Relaxed structures: Fm-3m Mg2Ge(110) on P63/mmc MoTe2(0001)

4 cells of Mg2Ge(110) on 10 of MoTe2(0001), with [001] along [1-100]; the film is strained by −1.2% and −3.2% in the plane and +1.1% along its normal. The learned potential PET-MAD placed the film on the substrate, for up to three pairs of terminations. DFT then relaxed up to 6 Å on each side of the interface, with the rest of the substrate held and the rest of the film rigid, and the same atoms of each slab alone.

The interface (40 Ge, 80 Mg, 40 Mo and 80 Te atoms), relaxed in r2SCAN+rVV10:
240
Lattice="0 6.1415 0 -17.7291 0 0 0 0 61.44" pbc="T T F"
Te -15.961 1.024 6.538
Te -12.415 1.024 6.538
Te -8.87 1.024 6.538
Te -5.324 1.024 6.538
Te -1.778 1.024 6.538
Te -14.188 4.094 6.538
Te -10.642 4.094 6.538
Te -7.097 4.094 6.538
Te -3.551 4.094 6.538
Te -0.005 4.094 6.538
Mo -14.19 2.048 8.327
Mo -10.644 2.048 8.327
Mo -7.099 2.048 8.327
Mo -3.553 2.048 8.327
Mo -0.007 2.048 8.327
Mo -15.963 5.119 8.327
Mo -12.417 5.119 8.327
Mo -8.871 5.119 8.327
Mo -5.326 5.119 8.327
Mo -1.78 5.119 8.327
Te -15.962 1.024 10.121
Te -12.416 1.024 10.121
Te -8.87 1.024 10.121
Te -5.325 1.024 10.121
Te -1.779 1.024 10.121
Te -14.189 4.094 10.121
Te -10.643 4.094 10.121
Te -7.098 4.094 10.121
Te -3.552 4.094 10.121
Te -0.006 4.094 10.121
Te -14.183 2.047 13.599
Te -10.637 2.047 13.599
Te -7.092 2.047 13.599
Te -3.546 2.047 13.599
Te 0 2.047 13.599
Te -15.956 5.118 13.599
Te -12.41 5.118 13.599
Te -8.865 5.118 13.599
Te -5.319 5.118 13.599
Te -1.773 5.118 13.599
Mo -15.956 1.024 15.394
Mo -12.41 1.024 15.394
Mo -8.865 1.024 15.394
Mo -5.319 1.024 15.394
Mo -1.773 1.024 15.394
Mo -14.183 4.094 15.394
Mo -10.637 4.094 15.394
Mo -7.092 4.094 15.394
Mo -3.546 4.094 15.394
Mo 0 4.094 15.394
Te -14.183 2.047 17.19
Te -10.637 2.047 17.19
Te -7.092 2.047 17.19
Te -3.546 2.047 17.19
Te 0 2.047 17.19
Te -15.956 5.118 17.19
Te -12.41 5.118 17.19
Te -8.865 5.118 17.19
Te -5.319 5.118 17.19
Te -1.773 5.118 17.19
Te -15.956 1.024 20.719
Te -12.41 1.024 20.719
Te -8.865 1.024 20.719
Te -5.319 1.024 20.719
Te -1.773 1.024 20.719
Te -14.183 4.094 20.719
Te -10.637 4.094 20.719
Te -7.092 4.094 20.719
Te -3.546 4.094 20.719
Te 0 4.094 20.719
Mo -14.183 2.047 22.514
Mo -10.637 2.047 22.514
Mo -7.092 2.047 22.514
Mo -3.546 2.047 22.514
Mo 0 2.047 22.514
Mo -15.956 5.118 22.514
Mo -12.41 5.118 22.514
Mo -8.865 5.118 22.514
Mo -5.319 5.118 22.514
Mo -1.773 5.118 22.514
Te -15.956 1.024 24.309
Te -12.41 1.024 24.309
Te -8.865 1.024 24.309
Te -5.319 1.024 24.309
Te -1.773 1.024 24.309
Te -14.183 4.094 24.309
Te -10.637 4.094 24.309
Te -7.092 4.094 24.309
Te -3.546 4.094 24.309
Te 0 4.094 24.309
Te -14.177 2.083 27.725
Te -10.62 2.084 27.726
Te -17.719 2.09 27.758
Te -7.078 2.09 27.759
Te -3.534 2.088 27.777
Te -15.958 5.127 27.769
Te -12.398 5.112 27.759
Te -8.839 5.129 27.77
Te -5.303 5.148 27.775
Te -1.764 5.148 27.775
Mo -12.398 1.047 29.489
Mo -15.933 1.053 29.52
Mo -8.864 1.055 29.521
Mo -5.321 1.062 29.552
Mo -1.746 1.061 29.552
Mo -14.182 4.104 29.567
Mo -10.614 4.104 29.567
Mo -7.064 4.123 29.582
Mo -3.534 4.136 29.579
Mo -0.004 4.122 29.582
Te -14.15 2.045 31.31
Te -10.648 2.045 31.312
Te -3.533 2.061 31.35
Te -12.398 5.161 31.331
Te -17.681 2.056 31.355
Te -7.114 2.057 31.355
Te -15.956 5.17 31.356
Te -8.839 5.171 31.357
Te -5.299 5.179 31.363
Te -1.769 5.179 31.363
Mg -12.384 4.878 34.442
Mg -16.852 1.98 34.526
Mg -7.915 1.981 34.523
Mg -3.52 1.994 34.456
Ge -14.601 3.39 34.543
Ge -10.165 3.392 34.543
Ge -5.733 3.465 34.531
Ge -1.304 3.463 34.53
Mg -16.777 4.891 34.508
Mg -7.989 4.892 34.511
Mg -3.518 4.895 34.621
Mg -12.382 1.981 34.658
Ge -12.383 0.311 36.73
Ge -16.817 0.358 36.717
Ge -7.949 0.36 36.717
Ge -3.519 0.404 36.724
Mg -14.611 1.892 36.787
Mg -10.155 1.893 36.787
Mg -5.735 1.943 36.766
Mg -1.303 1.942 36.766
Mg -14.603 4.915 36.775
Mg -10.163 4.917 36.776
Mg -5.741 4.965 36.782
Mg -1.296 4.964 36.782
Mg -16.821 1.894 39.038
Mg -12.383 1.883 39.035
Mg -7.945 1.895 39.038
Mg -3.519 1.907 39.041
Mg -12.383 4.95 39.043
Mg -16.813 4.964 39.036
Mg -7.954 4.965 39.036
Mg -3.519 4.976 39.032
Ge -14.601 3.419 39.076
Ge -10.166 3.419 39.076
Ge -5.734 3.437 39.072
Ge -1.303 3.436 39.072
Ge -16.816 0.357 41.314
Ge -12.383 0.357 41.314
Ge -7.951 0.357 41.314
Ge -3.519 0.357 41.314
Mg -14.599 1.898 41.314
Mg -10.167 1.898 41.314
Mg -5.735 1.898 41.314
Mg -1.302 1.898 41.314
Mg -14.599 4.957 41.314
Mg -10.167 4.957 41.314
Mg -5.735 4.957 41.314
Mg -1.303 4.957 41.314
Mg -16.816 1.886 43.582
Mg -12.383 1.886 43.582
Mg -7.951 1.886 43.582
Mg -3.519 1.886 43.582
Ge -14.599 3.428 43.581
Ge -10.167 3.428 43.581
Ge -5.735 3.428 43.581
Ge -1.303 3.428 43.581
Mg -16.816 4.969 43.581
Mg -12.383 4.969 43.581
Mg -7.951 4.969 43.581
Mg -3.519 4.969 43.581
Ge -16.816 0.357 45.849
Ge -12.383 0.357 45.849
Ge -7.951 0.357 45.849
Ge -3.519 0.357 45.849
Mg -14.599 1.898 45.849
Mg -10.167 1.898 45.849
Mg -5.735 1.898 45.849
Mg -1.302 1.898 45.849
Mg -14.599 4.957 45.849
Mg -10.167 4.957 45.849
Mg -5.735 4.957 45.849
Mg -1.303 4.957 45.849
Mg -16.816 1.886 48.116
Mg -12.383 1.886 48.116
Mg -7.951 1.886 48.116
Mg -3.519 1.886 48.116
Ge -14.599 3.428 48.116
Ge -10.167 3.428 48.116
Ge -5.735 3.428 48.116
Ge -1.303 3.428 48.116
Mg -16.816 4.969 48.116
Mg -12.383 4.969 48.116
Mg -7.951 4.969 48.116
Mg -3.519 4.969 48.116
Ge -16.816 0.357 50.383
Ge -12.383 0.357 50.383
Ge -7.951 0.357 50.383
Ge -3.519 0.357 50.383
Mg -14.599 1.898 50.383
Mg -10.167 1.898 50.383
Mg -5.735 1.898 50.383
Mg -1.302 1.898 50.383
Mg -14.599 4.957 50.383
Mg -10.167 4.957 50.383
Mg -5.735 4.957 50.383
Mg -1.303 4.957 50.383
Mg -16.813 1.863 52.677
Mg -12.381 1.863 52.677
Mg -7.949 1.863 52.677
Mg -3.516 1.863 52.677
Ge -14.599 3.428 52.691
Ge -10.167 3.428 52.691
Ge -5.734 3.428 52.691
Ge -1.302 3.428 52.691
Mg -16.814 4.993 52.676
Mg -12.382 4.993 52.676
Mg -7.949 4.993 52.676
Mg -3.517 4.993 52.676
Mg -14.598 1.798 54.853
Mg -10.166 1.798 54.853
Mg -5.734 1.798 54.853
Mg -1.301 1.798 54.853
Mg -14.598 5.059 54.854
Mg -10.165 5.059 54.854
Mg -5.733 5.059 54.854
Mg -1.301 5.059 54.854
Ge -16.813 0.359 54.965
Ge -12.38 0.359 54.965
Ge -7.948 0.359 54.965
Ge -3.516 0.359 54.965

The strained slab of Fm-3m Mg2Ge(110) alone (40 Ge and 80 Mg atoms), relaxed in r2SCAN+rVV10:
120
Lattice="0 6.1415 0 -17.7291 0 0 0 0 33.6" pbc="T T F"
Ge -14.6 3.445 6.53
Ge -10.167 3.445 6.53
Ge -5.735 3.445 6.53
Ge -1.303 3.445 6.53
Mg -16.816 2.003 6.659
Mg -12.384 2.003 6.658
Mg -7.952 2.003 6.658
Mg -3.519 2.003 6.659
Mg -16.816 4.886 6.66
Mg -12.384 4.886 6.66
Mg -7.951 4.886 6.66
Mg -3.519 4.886 6.659
Ge -16.816 0.374 8.824
Ge -12.384 0.374 8.824
Ge -7.952 0.374 8.824
Ge -3.519 0.374 8.824
Mg -14.6 1.943 8.843
Mg -10.168 1.943 8.843
Mg -5.736 1.942 8.843
Mg -1.303 1.942 8.843
Mg -14.6 4.947 8.844
Mg -10.168 4.947 8.844
Mg -5.735 4.947 8.844
Mg -1.303 4.947 8.844
Mg -16.817 1.911 11.124
Mg -12.385 1.911 11.125
Mg -7.953 1.911 11.125
Mg -3.52 1.911 11.124
Ge -14.601 3.445 11.146
Ge -10.169 3.445 11.146
Ge -5.737 3.445 11.146
Ge -1.304 3.445 11.146
Mg -16.817 4.978 11.125
Mg -12.385 4.978 11.125
Mg -7.953 4.978 11.125
Mg -3.52 4.978 11.125
Ge -16.818 0.374 13.391
Ge -12.386 0.374 13.391
Ge -7.954 0.374 13.391
Ge -3.521 0.374 13.391
Mg -14.602 1.915 13.391
Mg -10.17 1.915 13.391
Mg -5.737 1.915 13.391
Mg -1.305 1.915 13.391
Mg -14.602 4.974 13.391
Mg -10.17 4.974 13.391
Mg -5.738 4.974 13.391
Mg -1.305 4.974 13.391
Mg -16.818 1.903 15.659
Mg -12.386 1.903 15.659
Mg -7.954 1.903 15.659
Mg -3.521 1.903 15.659
Ge -14.602 3.445 15.659
Ge -10.17 3.445 15.659
Ge -5.737 3.445 15.659
Ge -1.305 3.445 15.659
Mg -16.818 4.986 15.659
Mg -12.386 4.986 15.659
Mg -7.954 4.986 15.659
Mg -3.521 4.986 15.659
Ge -16.818 0.374 17.926
Ge -12.386 0.374 17.926
Ge -7.954 0.374 17.926
Ge -3.521 0.374 17.926
Mg -14.602 1.915 17.926
Mg -10.17 1.915 17.926
Mg -5.737 1.915 17.926
Mg -1.305 1.915 17.926
Mg -14.602 4.974 17.926
Mg -10.17 4.974 17.926
Mg -5.738 4.974 17.926
Mg -1.305 4.974 17.926
Mg -16.818 1.903 20.193
Mg -12.386 1.903 20.193
Mg -7.954 1.903 20.193
Mg -3.521 1.903 20.193
Ge -14.602 3.445 20.193
Ge -10.17 3.445 20.193
Ge -5.737 3.445 20.193
Ge -1.305 3.445 20.193
Mg -16.818 4.986 20.193
Mg -12.386 4.986 20.193
Mg -7.954 4.986 20.193
Mg -3.521 4.986 20.193
Ge -16.818 0.374 22.46
Ge -12.386 0.374 22.46
Ge -7.954 0.374 22.46
Ge -3.521 0.374 22.46
Mg -14.602 1.915 22.46
Mg -10.17 1.915 22.46
Mg -5.737 1.915 22.46
Mg -1.305 1.915 22.46
Mg -14.602 4.974 22.46
Mg -10.17 4.974 22.46
Mg -5.738 4.974 22.46
Mg -1.305 4.974 22.46
Mg -16.816 1.88 24.754
Mg -12.383 1.88 24.754
Mg -7.951 1.88 24.754
Mg -3.519 1.88 24.754
Ge -14.602 3.445 24.768
Ge -10.169 3.445 24.768
Ge -5.737 3.445 24.768
Ge -1.305 3.445 24.768
Mg -16.816 5.011 24.753
Mg -12.384 5.011 24.753
Mg -7.952 5.011 24.753
Mg -3.52 5.011 24.753
Mg -14.601 1.815 26.93
Mg -10.168 1.815 26.93
Mg -5.736 1.815 26.93
Mg -1.304 1.815 26.93
Mg -14.6 5.077 26.931
Mg -10.168 5.077 26.931
Mg -5.736 5.077 26.931
Mg -1.304 5.077 26.931
Ge -16.815 0.376 27.042
Ge -12.383 0.376 27.042
Ge -7.951 0.376 27.042
Ge -3.518 0.376 27.042
